Relaxed structures from a DFT study of an adatom of H on free-standing monolayer 1T-HfSe2

They can include metastable forms and reference structures, such as a clean host or a free molecule. Learned potentials proposed many of the starting structures, and made any amorphous part.

A slab (HHf64Se128, charge +1), relaxed in r2SCAN+rVV10:
193
Lattice="30.0381 0 0 -15.019 26.0137 0 0 0 19" pbc="T T F"
H 28.161 1.083 7.271
Se 9.39 1.09 8.549
Se 13.142 1.09 8.546
Se 16.894 1.091 8.549
Se -3.761 10.842 8.542
Se 0.005 10.842 8.541
Se 3.761 10.838 8.545
Se 22.522 10.838 8.548
Se -5.637 14.09 8.537
Se -1.878 14.093 8.531
Se 1.882 14.091 8.535
Se 5.638 14.088 8.541
Se 20.646 14.088 8.545
Se -7.512 17.339 8.537
Se -3.755 17.343 8.531
Se 0 17.343 8.53
Se 3.758 17.34 8.535
Se 7.514 17.338 8.545
Se 18.77 17.338 8.547
Se -9.387 20.588 8.543
Se -5.631 20.594 8.533
Se -1.877 20.596 8.531
Se 1.876 20.594 8.532
Se 5.632 20.589 8.541
Se -7.504 23.85 8.543
Se -3.753 23.851 8.538
Se -0.002 23.851 8.538
Se 3.749 23.85 8.543
Se 1.874 1.072 8.601
Se 5.639 1.092 8.556
Se 20.644 1.093 8.557
Se 24.409 1.072 8.602
Se -0.012 4.339 8.6
Se 3.746 4.33 8.578
Se 7.507 4.337 8.563
Se 11.264 4.339 8.557
Se 15.02 4.34 8.558
Se 18.777 4.337 8.565
Se 22.537 4.331 8.58
Se 26.295 4.339 8.601
Se -1.878 7.594 8.561
Se 1.888 7.589 8.554
Se 5.632 7.584 8.561
Se 9.388 7.587 8.558
Se 13.142 7.588 8.559
Se 16.896 7.587 8.56
Se 20.651 7.584 8.564
Se 24.395 7.589 8.556
Se 7.513 10.837 8.553
Se 11.266 10.838 8.557
Se 15.019 10.838 8.559
Se 18.771 10.837 8.557
Se 9.391 14.089 8.553
Se 13.142 14.09 8.557
Se 16.894 14.089 8.555
Se 11.268 17.345 8.56
Se 15.017 17.345 8.561
Se 9.391 20.585 8.554
Se 13.142 20.605 8.578
Se 16.893 20.585 8.555
Se -11.258 23.843 8.563
Se 7.504 23.843 8.562
Se 11.256 23.855 8.601
Se 15.028 23.855 8.601
Se 28.161 1.084 8.736
Hf 3.822 -0.002 10.114
Hf 7.539 -0.002 10.11
Hf 11.273 0.001 10.102
Hf 15.011 0.001 10.102
Hf 18.745 -0.002 10.11
Hf 22.462 -0.002 10.114
Hf 5.646 3.263 10.13
Hf 9.395 3.257 10.117
Hf 13.142 3.255 10.113
Hf 16.889 3.256 10.118
Hf 20.638 3.263 10.131
Hf 3.771 6.51 10.128
Hf 7.52 6.51 10.118
Hf 11.268 6.506 10.118
Hf 15.016 6.506 10.119
Hf 18.763 6.51 10.121
Hf 22.513 6.51 10.131
Hf -3.786 6.562 10.113
Hf 0.032 6.562 10.112
Hf -5.645 9.782 10.109
Hf -1.877 9.782 10.096
Hf 1.891 9.782 10.106
Hf 5.64 9.76 10.113
Hf 9.391 9.757 10.116
Hf 13.142 9.755 10.119
Hf 16.893 9.757 10.118
Hf 20.644 9.76 10.117
Hf -7.514 13.014 10.101
Hf -3.755 13.019 10.092
Hf 0 13.019 10.09
Hf 3.759 13.014 10.098
Hf 7.513 13.005 10.108
Hf 11.265 13.003 10.115
Hf 15.019 13.003 10.117
Hf 18.771 13.005 10.112
Hf 9.387 16.25 10.113
Hf 13.142 16.247 10.117
Hf 16.897 16.25 10.115
Hf -9.383 16.251 10.101
Hf -5.629 16.26 10.09
Hf -1.877 16.263 10.088
Hf 1.875 16.26 10.088
Hf 5.629 16.251 10.098
Hf -11.248 19.486 10.109
Hf -7.499 19.504 10.093
Hf -3.751 19.509 10.089
Hf -0.003 19.509 10.088
Hf 3.744 19.504 10.091
Hf 7.493 19.486 10.107
Hf 11.267 19.493 10.128
Hf 15.017 19.494 10.129
Hf -13.106 22.706 10.113
Hf -9.364 22.749 10.098
Hf 5.609 22.749 10.098
Hf 9.352 22.706 10.113
Hf -5.621 22.756 10.093
Hf -1.877 22.759 10.091
Hf 1.867 22.756 10.093
Hf 1.89 3.259 10.156
Hf 24.394 3.259 10.157
Hf -1.877 3.43 10.235
Hf 13.142 22.748 10.156
Hf -14.865 25.925 10.235
Hf 11.11 25.925 10.235
Se -3.753 15.18 11.65
Se -0.001 15.18 11.648
Se -1.877 18.426 11.648
Se 1.873 18.425 11.649
Se -0.025 2.154 11.671
Se 3.767 2.16 11.687
Se 7.518 2.163 11.673
Se 11.267 2.163 11.668
Se 15.016 2.163 11.668
Se 18.765 2.162 11.674
Se 22.517 2.159 11.688
Se 26.309 2.153 11.671
Se 1.876 5.435 11.686
Se 5.637 5.423 11.683
Se 9.389 5.42 11.675
Se 13.141 5.418 11.675
Se 16.894 5.42 11.677
Se 20.647 5.423 11.686
Se 24.408 5.435 11.688
Se -1.877 5.515 11.728
Se -3.756 8.699 11.67
Se 0.002 8.699 11.668
Se 3.755 8.682 11.67
Se 7.51 8.674 11.673
Se 11.264 8.672 11.675
Se 15.019 8.672 11.676
Se 18.773 8.674 11.677
Se 22.529 8.682 11.673
Se -5.63 11.935 11.661
Se -1.877 11.937 11.654
Se 1.876 11.935 11.658
Se 5.63 11.928 11.663
Se 9.385 11.925 11.671
Se 13.141 11.924 11.674
Se 16.898 11.925 11.674
Se 20.654 11.929 11.667
Se -7.505 15.178 11.657
Se 3.75 15.177 11.654
Se 7.504 15.175 11.663
Se 11.262 15.173 11.673
Se 15.02 15.173 11.674
Se 18.779 15.175 11.666
Se -9.376 18.422 11.661
Se -5.627 18.425 11.65
Se 5.622 18.422 11.658
Se 9.378 18.421 11.67
Se 13.141 18.421 11.683
Se 16.905 18.422 11.671
Se -11.242 21.663 11.67
Se -7.497 21.671 11.656
Se -3.751 21.674 11.651
Se -0.003 21.674 11.65
Se 3.743 21.671 11.655
Se 7.487 21.663 11.669
Se 11.251 21.671 11.686
Se 15.033 21.672 11.687
Se -13.059 24.883 11.729
Se -9.363 24.918 11.671
Se -5.623 24.923 11.662
Se -1.877 24.924 11.658
Se 1.869 24.922 11.662
Se 5.608 24.917 11.671
Se 9.305 24.882 11.729
Se 13.142 24.959 11.671

A slab (HHf36Se72, net moment 1 μB), relaxed in rev-vdW-DF2:
109
Lattice="22.4991 0 0 -11.2495 19.4848 0 0 0 19" pbc="T T F"
Se 1.964 1.135 7.254
Se 5.648 1.099 7.329
Se 9.375 1.095 7.328
Se 13.101 1.099 7.33
Se 16.785 1.136 7.254
Se 20.624 1.057 7.327
Se 0.016 4.337 7.307
Se 3.774 4.344 7.329
Se 7.507 4.335 7.346
Se 11.242 4.335 7.346
Se 14.975 4.344 7.33
Se 18.733 4.337 7.307
Se -1.875 7.581 7.303
Se 1.884 7.579 7.322
Se 5.634 7.573 7.328
Se 9.375 7.57 7.346
Se 13.115 7.573 7.328
Se 16.865 7.579 7.322
Se -3.75 10.826 7.314
Se 0 10.826 7.314
Se 3.754 10.818 7.322
Se 7.501 10.798 7.328
Se 11.248 10.798 7.328
Se 14.995 10.818 7.321
Se 9.375 13.971 7.253
Se -5.622 14.072 7.302
Se -1.875 14.074 7.314
Se 1.873 14.072 7.302
Se 5.628 14.057 7.306
Se 13.121 14.057 7.306
Se -7.487 17.332 7.306
Se -3.745 17.329 7.322
Se -0.005 17.329 7.322
Se 3.737 17.332 7.307
Se 7.523 17.335 7.328
Se 11.226 17.335 7.327
Hf 0.166 0.098 8.778
Hf 18.583 0.098 8.778
Hf 9.375 16.046 8.778
Hf 3.812 0.003 8.904
Hf 7.517 0.001 8.907
Hf 11.232 0.001 8.907
Hf 14.937 0.003 8.904
Hf -1.875 3.257 8.852
Hf 1.908 3.302 8.904
Hf 5.641 3.258 8.923
Hf 9.375 3.254 8.929
Hf 13.108 3.258 8.924
Hf 16.841 3.302 8.905
Hf -3.745 6.505 8.882
Hf -0.005 6.505 8.882
Hf 3.758 6.511 8.907
Hf 7.504 6.493 8.928
Hf 11.245 6.493 8.929
Hf 14.991 6.511 8.908
Hf -5.619 9.747 8.89
Hf -1.875 9.747 8.89
Hf 1.87 9.747 8.89
Hf 5.616 9.729 8.907
Hf 9.374 9.724 8.923
Hf 13.133 9.729 8.907
Hf 7.47 12.936 8.903
Hf 11.279 12.936 8.903
Hf -7.49 12.991 8.881
Hf -3.747 12.99 8.89
Hf -0.003 12.989 8.89
Hf 3.74 12.992 8.881
Hf -9.368 16.235 8.851
Hf -5.62 16.23 8.881
Hf -1.875 16.232 8.89
Hf 1.87 16.229 8.882
Hf 5.618 16.235 8.851
Se 9.375 18.403 10.263
Se 0.007 2.159 10.432
Se 18.743 2.159 10.432
Se 7.509 15.153 10.431
Se 11.24 15.154 10.431
Se -9.377 18.413 10.431
Se 5.628 18.413 10.432
Se 3.754 2.168 10.475
Se 7.501 2.159 10.495
Se 11.247 2.159 10.495
Se 14.995 2.168 10.476
Se -1.875 5.402 10.451
Se 1.868 5.423 10.486
Se 5.619 5.419 10.495
Se 9.374 5.414 10.512
Se 13.13 5.419 10.495
Se 16.882 5.423 10.486
Se -3.747 8.66 10.464
Se -0.003 8.66 10.464
Se 3.74 8.667 10.482
Se 7.492 8.663 10.495
Se 11.257 8.663 10.495
Se 15.01 8.668 10.483
Se -5.625 11.912 10.464
Se -1.875 11.909 10.471
Se 1.875 11.912 10.464
Se 5.613 11.91 10.485
Se 9.375 11.904 10.474
Se 13.136 11.91 10.485
Se -7.51 15.162 10.45
Se -3.753 15.154 10.464
Se 0.002 15.154 10.464
Se 3.76 15.162 10.451
Se -5.62 18.393 10.485
Se -1.875 18.391 10.483
Se 1.87 18.393 10.486
H 9.375 18.406 11.747

A slab (HHf64Se128, net moment 1 μB), relaxed in r2SCAN+rVV10:
193
Lattice="30.0381 0 0 -15.019 26.0137 0 0 0 19" pbc="T T F"
Se 1.957 1.131 7.27
Se 5.658 1.098 7.342
Se 20.625 1.099 7.342
Se 24.326 1.131 7.27
Se 28.161 1.061 7.334
Se 0.014 4.345 7.322
Se 26.269 4.345 7.322
Se 3.78 4.352 7.342
Se 22.504 4.353 7.344
Se -1.878 7.595 7.33
Se 1.887 7.595 7.345
Se 24.396 7.595 7.347
Se -3.757 10.842 7.35
Se 0.002 10.842 7.348
Se 1.879 14.09 7.35
Se -7.509 17.34 7.35
Se -0.001 17.343 7.35
Se 3.754 17.34 7.347
Se 7.509 17.331 7.345
Se 11.264 17.313 7.344
Se 15.021 17.313 7.345
Se 18.775 17.331 7.347
Se 13.142 20.502 7.269
Se -9.381 20.591 7.331
Se -5.629 20.595 7.348
Se -1.878 20.597 7.349
Se 1.874 20.595 7.347
Se 5.626 20.591 7.329
Se 9.387 20.578 7.321
Se 16.897 20.578 7.323
Se -11.249 23.854 7.322
Se -7.499 23.851 7.345
Se 3.744 23.852 7.343
Se 7.495 23.855 7.321
Se 11.284 23.858 7.333
Se 15 23.858 7.333
Se 9.398 1.093 7.356
Se 13.142 1.092 7.367
Se 16.886 1.093 7.357
Se 7.524 4.345 7.363
Se 11.27 4.342 7.376
Se 15.014 4.342 7.376
Se 18.759 4.346 7.365
Se 5.645 7.593 7.357
Se 9.394 7.59 7.376
Se 13.142 7.589 7.38
Se 16.89 7.591 7.378
Se 20.639 7.594 7.36
Se 3.761 10.84 7.357
Se 7.516 10.836 7.369
Se 11.267 10.833 7.378
Se 15.018 10.833 7.379
Se 18.767 10.836 7.372
Se 22.521 10.84 7.36
Se -5.635 14.09 7.352
Se -1.878 14.091 7.351
Se 5.635 14.085 7.357
Se 9.389 14.078 7.359
Se 13.142 14.074 7.366
Se 16.895 14.078 7.361
Se 20.648 14.085 7.36
Se -3.755 17.342 7.351
Se -3.751 23.852 7.356
Se -0.004 23.852 7.355
Hf 0.152 0.088 8.775
Hf 26.132 0.088 8.775
Hf 13.142 22.587 8.773
Hf 9.378 22.758 8.85
Hf 3.813 0.004 8.894
Hf 7.533 0.002 8.906
Hf 11.27 0.001 8.921
Hf 15.013 0.001 8.921
Hf 18.751 0.002 8.906
Hf 22.47 0.004 8.894
Hf -1.877 3.262 8.851
Hf 1.91 3.302 8.894
Hf 5.652 3.264 8.915
Hf 9.395 3.257 8.929
Hf 13.142 3.254 8.935
Hf 16.888 3.257 8.93
Hf 20.632 3.264 8.916
Hf 24.374 3.301 8.895
Hf -3.753 6.515 8.886
Hf -0.002 6.515 8.885
Hf 3.767 6.523 8.907
Hf 7.518 6.509 8.93
Hf 11.266 6.505 8.939
Hf 15.017 6.505 8.94
Hf 18.766 6.509 8.932
Hf 22.516 6.523 8.909
Hf -5.632 9.761 8.909
Hf -1.877 9.762 8.903
Hf 1.878 9.762 8.906
Hf 5.636 9.761 8.923
Hf 9.389 9.755 8.936
Hf 13.142 9.753 8.941
Hf 16.895 9.755 8.938
Hf 20.648 9.761 8.926
Hf -7.508 13.008 8.916
Hf -3.755 13.01 8.909
Hf 0 13.01 8.908
Hf 3.754 13.008 8.913
Hf 7.507 13.002 8.923
Hf 11.264 12.998 8.932
Hf 15.019 12.998 8.933
Hf 18.776 13.002 8.926
Hf 9.376 16.239 8.908
Hf 13.142 16.237 8.917
Hf 16.907 16.239 8.91
Hf -9.382 16.256 8.909
Hf -5.63 16.258 8.909
Hf -1.877 16.259 8.908
Hf 1.875 16.258 8.907
Hf 5.627 16.256 8.906
Hf -11.254 19.507 8.887
Hf -7.504 19.508 8.903
Hf -3.753 19.51 8.908
Hf -0.002 19.51 8.907
Hf 3.749 19.508 8.901
Hf 7.499 19.507 8.885
Hf 11.238 19.458 8.894
Hf 15.045 19.458 8.896
Hf -13.133 22.758 8.851
Hf -9.378 22.755 8.886
Hf -5.627 22.76 8.906
Hf -1.877 22.761 8.912
Hf 1.872 22.76 8.905
Hf 5.624 22.755 8.884
Se 13.141 24.93 10.265
Se 0.008 2.159 10.408
Se 3.759 2.171 10.449
Se 22.525 2.17 10.45
Se 26.275 2.159 10.408
Se -1.877 5.405 10.434
Se -11.277 21.687 10.435
Se 7.522 21.686 10.433
Se 11.276 21.677 10.407
Se 15.007 21.677 10.408
Se -13.145 24.942 10.408
Se 9.39 24.942 10.407
Se 7.511 2.164 10.474
Se 11.264 2.163 10.487
Se 15.019 2.163 10.487
Se 18.773 2.163 10.475
Se 1.873 5.425 10.462
Se 5.628 5.423 10.474
Se 9.385 5.419 10.494
Se 13.141 5.418 10.496
Se 16.898 5.419 10.495
Se 20.655 5.423 10.476
Se 24.411 5.424 10.463
Se -3.752 8.666 10.457
Se -0.002 8.666 10.456
Se 3.749 8.674 10.472
Se 7.505 8.674 10.488
Se 11.262 8.672 10.497
Se 15.02 8.672 10.498
Se 18.778 8.674 10.49
Se 22.535 8.673 10.474
Se -5.628 11.923 10.47
Se -1.877 11.921 10.467
Se 1.874 11.923 10.468
Se 5.627 11.926 10.481
Se 9.382 11.926 10.489
Se 13.141 11.925 10.497
Se 16.9 11.926 10.491
Se 20.656 11.926 10.485
Se -7.508 15.179 10.47
Se -3.754 15.176 10.467
Se 0 15.176 10.466
Se 3.753 15.178 10.467
Se 7.504 15.18 10.472
Se 11.259 15.177 10.476
Se 15.023 15.177 10.478
Se 18.778 15.18 10.475
Se -9.39 18.433 10.458
Se -5.634 18.429 10.467
Se -1.877 18.427 10.465
Se 1.88 18.429 10.465
Se 5.636 18.432 10.455
Se 9.38 18.43 10.462
Se 13.141 18.423 10.451
Se 16.902 18.43 10.464
Se -7.515 21.68 10.456
Se -3.756 21.677 10.467
Se 0.002 21.676 10.466
Se 3.761 21.679 10.455
Se -9.385 24.924 10.461
Se -5.633 24.925 10.471
Se -1.877 24.925 10.48
Se 1.879 24.924 10.471
Se 5.63 24.924 10.461
H 13.142 24.929 11.731

A slab (HHf36Se72, charge -1), relaxed in rev-vdW-DF2:
109
Lattice="22.4991 0 0 -11.2495 19.4848 0 0 0 19" pbc="T T F"
Se 5.595 1.068 7.625
Se 9.367 1.074 7.573
Se 13.133 1.073 7.572
Se 16.905 1.068 7.624
Se 0.001 4.31 7.635
Se 3.723 4.311 7.625
Se 7.479 4.317 7.577
Se 11.251 4.326 7.557
Se 15.022 4.318 7.576
Se 18.778 4.311 7.624
Se -1.862 7.566 7.593
Se 1.864 7.566 7.593
Se 5.614 7.575 7.573
Se 9.372 7.579 7.557
Se 13.129 7.579 7.557
Se 16.887 7.575 7.572
Se -3.744 10.827 7.572
Se 0.001 10.822 7.575
Se 3.747 10.827 7.571
Se 7.497 10.836 7.573
Se 11.25 10.85 7.577
Se 15.004 10.836 7.573
Se -5.628 14.088 7.593
Se -1.877 14.074 7.575
Se 1.879 14.074 7.575
Se 5.63 14.088 7.593
Se 9.378 14.105 7.624
Se 13.123 14.105 7.625
Se -7.516 17.33 7.635
Se -3.764 17.315 7.593
Se 0.001 17.315 7.571
Se 3.767 17.315 7.593
Se 7.518 17.33 7.634
Se 1.793 1.035 7.778
Se 20.708 1.035 7.777
Se 11.251 17.415 7.778
Hf 11.251 0.001 9.141
Hf 9.372 3.243 9.131
Hf 13.13 3.243 9.131
Hf 7.495 6.493 9.131
Hf 11.251 6.495 9.126
Hf 15.007 6.493 9.131
Hf -5.624 9.742 9.141
Hf 5.626 9.741 9.14
Hf 9.373 9.748 9.132
Hf 13.128 9.748 9.131
Hf 0.001 12.99 9.144
Hf -1.857 3.222 9.243
Hf 1.859 3.222 9.243
Hf 5.611 3.239 9.184
Hf 16.89 3.238 9.183
Hf -3.738 6.481 9.163
Hf 0.001 6.48 9.195
Hf 3.74 6.482 9.164
Hf -1.876 9.737 9.153
Hf 1.878 9.738 9.152
Hf -7.505 13.006 9.164
Hf -3.754 12.99 9.153
Hf 3.756 12.991 9.152
Hf 7.506 13.005 9.163
Hf 11.25 13.006 9.183
Hf -5.636 16.244 9.196
Hf -1.877 16.241 9.153
Hf 1.879 16.241 9.153
Hf 5.639 16.245 9.195
Hf -9.387 16.264 9.242
Hf 9.389 16.263 9.242
Hf -7.529 19.482 9.243
Hf -3.765 19.482 9.163
Hf 3.767 19.482 9.163
Hf 7.532 19.482 9.242
Hf 0.001 0 9.612
Se 7.519 2.169 10.732
Se 11.251 2.169 10.709
Se 14.982 2.169 10.731
Se 5.639 5.426 10.732
Se 9.379 5.414 10.702
Se 13.122 5.414 10.702
Se 16.862 5.426 10.731
Se -3.754 8.672 10.724
Se 0.001 8.679 10.735
Se 3.756 8.672 10.724
Se 7.504 8.658 10.71
Se 11.251 8.656 10.702
Se 14.997 8.658 10.709
Se -5.616 11.897 10.724
Se -1.871 11.909 10.721
Se 1.873 11.909 10.721
Se 5.618 11.897 10.723
Se 9.37 11.889 10.732
Se 13.131 11.889 10.732
Se -3.732 15.145 10.735
Se 3.734 15.145 10.735
Se 0.001 15.151 10.721
Se -1.861 18.4 10.724
Se 1.863 18.401 10.723
Se 3.782 2.183 10.81
Se 18.719 2.183 10.809
Se -1.89 5.459 10.776
Se 1.892 5.46 10.776
Se -7.466 15.117 10.776
Se 7.468 15.117 10.776
Se 11.25 15.119 10.809
Se -5.575 18.393 10.776
Se 5.577 18.393 10.775
Se 0.001 2.376 10.922
Se -9.191 18.296 10.922
Se 9.193 18.297 10.921
H 0.003 -0.001 11.443

A slab (HHf64Se128, charge -1), relaxed in r2SCAN+rVV10:
193
Lattice="30.0381 0 0 -15.019 26.0137 0 0 0 19" pbc="T T F"
Se 13.134 1.078 7.511
Se 16.905 1.078 7.511
Se 11.247 4.328 7.519
Se 15.019 4.33 7.497
Se 18.791 4.327 7.516
Se 9.37 7.579 7.524
Se 13.135 7.585 7.496
Se 16.902 7.584 7.494
Se 20.668 7.578 7.517
Se -3.745 10.826 7.532
Se 0.002 10.823 7.545
Se 3.747 10.827 7.539
Se 7.501 10.836 7.523
Se 11.258 10.843 7.506
Se 15.018 10.847 7.497
Se 18.779 10.843 7.499
Se 22.538 10.835 7.513
Se -5.629 14.091 7.509
Se -1.875 14.084 7.51
Se 1.879 14.085 7.514
Se 5.632 14.091 7.519
Se 9.385 14.101 7.524
Se 13.141 14.11 7.525
Se 16.895 14.11 7.521
Se 20.652 14.1 7.513
Se -3.758 17.345 7.507
Se 0.002 17.341 7.501
Se 3.761 17.344 7.514
Se -7.516 17.355 7.529
Se 7.517 17.355 7.54
Se -5.646 20.602 7.538
Se -1.881 20.596 7.506
Se 1.885 20.595 7.51
Se 5.648 20.601 7.545
Se -3.769 23.845 7.527
Se 0.002 23.843 7.507
Se 3.771 23.843 7.531
Se 9.363 1.077 7.558
Se 20.676 1.075 7.559
Se 7.475 4.317 7.58
Se 22.564 4.316 7.577
Se -1.863 7.562 7.598
Se 1.865 7.563 7.601
Se 5.614 7.572 7.567
Se 24.426 7.571 7.56
Se 11.269 17.366 7.568
Se 15.018 17.382 7.583
Se 18.768 17.367 7.56
Se -9.403 20.618 7.594
Se 9.403 20.617 7.602
Se -7.538 23.848 7.593
Se 7.539 23.846 7.598
Se 5.588 1.07 7.658
Se 24.451 1.068 7.658
Se 0.001 4.305 7.684
Se 3.72 4.306 7.661
Se 26.32 4.305 7.658
Se 13.15 20.639 7.662
Se 16.887 20.639 7.659
Se -11.292 23.862 7.681
Se 11.292 23.861 7.684
Se 1.79 1.034 7.854
Se 28.249 1.033 7.854
Se 15.019 23.946 7.855
Hf 15.02 6.502 9.045
Hf 13.141 9.756 9.05
Hf 16.898 9.756 9.046
Hf 11.256 0 9.084
Hf 15.02 0 9.061
Hf 18.783 0 9.086
Hf 9.379 3.247 9.103
Hf 13.14 3.249 9.058
Hf 16.9 3.249 9.058
Hf 20.66 3.247 9.101
Hf 7.502 6.498 9.108
Hf 11.261 6.501 9.064
Hf 18.779 6.501 9.06
Hf 22.537 6.498 9.102
Hf -5.627 9.747 9.087
Hf -1.877 9.749 9.115
Hf 1.878 9.749 9.119
Hf 5.628 9.747 9.096
Hf 9.384 9.754 9.068
Hf 20.655 9.754 9.059
Hf -7.509 13.007 9.063
Hf -3.755 13.004 9.071
Hf 0.001 13.004 9.076
Hf 3.756 13.004 9.079
Hf 7.51 13.007 9.075
Hf 11.264 13.01 9.069
Hf 15.02 13.012 9.066
Hf 18.775 13.01 9.061
Hf -9.391 16.266 9.087
Hf -5.635 16.259 9.068
Hf -1.878 16.258 9.058
Hf 1.879 16.258 9.062
Hf 5.636 16.259 9.079
Hf 9.392 16.266 9.097
Hf 13.142 16.268 9.11
Hf 16.897 16.268 9.106
Hf -7.514 19.513 9.11
Hf -3.757 19.512 9.069
Hf 0.001 19.511 9.058
Hf 3.758 19.512 9.076
Hf 7.516 19.513 9.119
Hf -5.637 22.765 9.109
Hf -1.879 22.764 9.067
Hf 1.88 22.764 9.069
Hf 5.638 22.765 9.115
Hf 5.617 3.243 9.196
Hf 24.422 3.242 9.194
Hf -3.742 6.488 9.159
Hf 0 6.491 9.199
Hf 3.743 6.488 9.163
Hf -11.271 19.529 9.158
Hf 11.272 19.529 9.165
Hf 15.019 19.528 9.198
Hf -9.397 22.768 9.193
Hf 9.398 22.768 9.199
Hf -7.529 26.011 9.156
Hf 7.53 26.011 9.158
Hf -1.858 3.227 9.285
Hf 1.859 3.227 9.286
Hf -13.153 22.791 9.284
Hf 13.154 22.791 9.287
Hf -11.295 26.009 9.284
Hf 11.296 26.009 9.285
Hf 0.001 0 9.702
Se 11.284 2.17 10.639
Se 15.02 2.17 10.616
Se 18.756 2.171 10.638
Se 9.406 5.428 10.648
Se 13.15 5.422 10.611
Se 16.891 5.422 10.61
Se 20.634 5.429 10.644
Se 7.522 8.684 10.648
Se 11.273 8.674 10.616
Se 15.021 8.67 10.603
Se 18.768 8.674 10.611
Se 22.517 8.685 10.64
Se -5.635 11.934 10.629
Se -1.88 11.945 10.642
Se 1.878 11.944 10.646
Se 5.635 11.934 10.639
Se 9.39 11.921 10.628
Se 13.144 11.914 10.617
Se 16.899 11.914 10.613
Se 20.65 11.921 10.618
Se -7.501 15.167 10.628
Se -3.75 15.178 10.621
Se -0.001 15.183 10.621
Se 3.749 15.178 10.629
Se 7.502 15.167 10.639
Se 11.259 15.157 10.649
Se 18.782 15.157 10.641
Se -5.614 18.415 10.637
Se -1.872 18.424 10.617
Se 1.87 18.424 10.621
Se 5.614 18.416 10.647
Se -3.735 21.669 10.637
Se 0 21.673 10.62
Se 3.735 21.67 10.642
Se -1.866 24.927 10.626
Se 1.866 24.928 10.627
Se 7.547 2.173 10.707
Se 22.492 2.174 10.707
Se 5.656 5.446 10.712
Se 24.382 5.448 10.707
Se -3.768 8.705 10.675
Se -0.001 8.714 10.698
Se 3.766 8.704 10.681
Se 15.021 15.154 10.65
Se -9.362 18.399 10.673
Se 9.364 18.4 10.682
Se 13.13 18.393 10.713
Se 16.911 18.392 10.709
Se -7.471 21.657 10.69
Se 7.473 21.658 10.698
Se -5.596 24.923 10.671
Se 5.597 24.925 10.674
Se 3.801 2.193 10.823
Se 26.238 2.194 10.822
Se -1.898 5.489 10.772
Se 1.897 5.489 10.774
Se -11.212 21.626 10.769
Se 11.215 21.627 10.774
Se 15.021 21.627 10.824
Se -9.315 24.912 10.768
Se 9.316 24.914 10.771
Se 0 2.396 10.952
Se -12.942 24.815 10.951
Se 12.944 24.816 10.952
H 0.001 -0.001 11.506
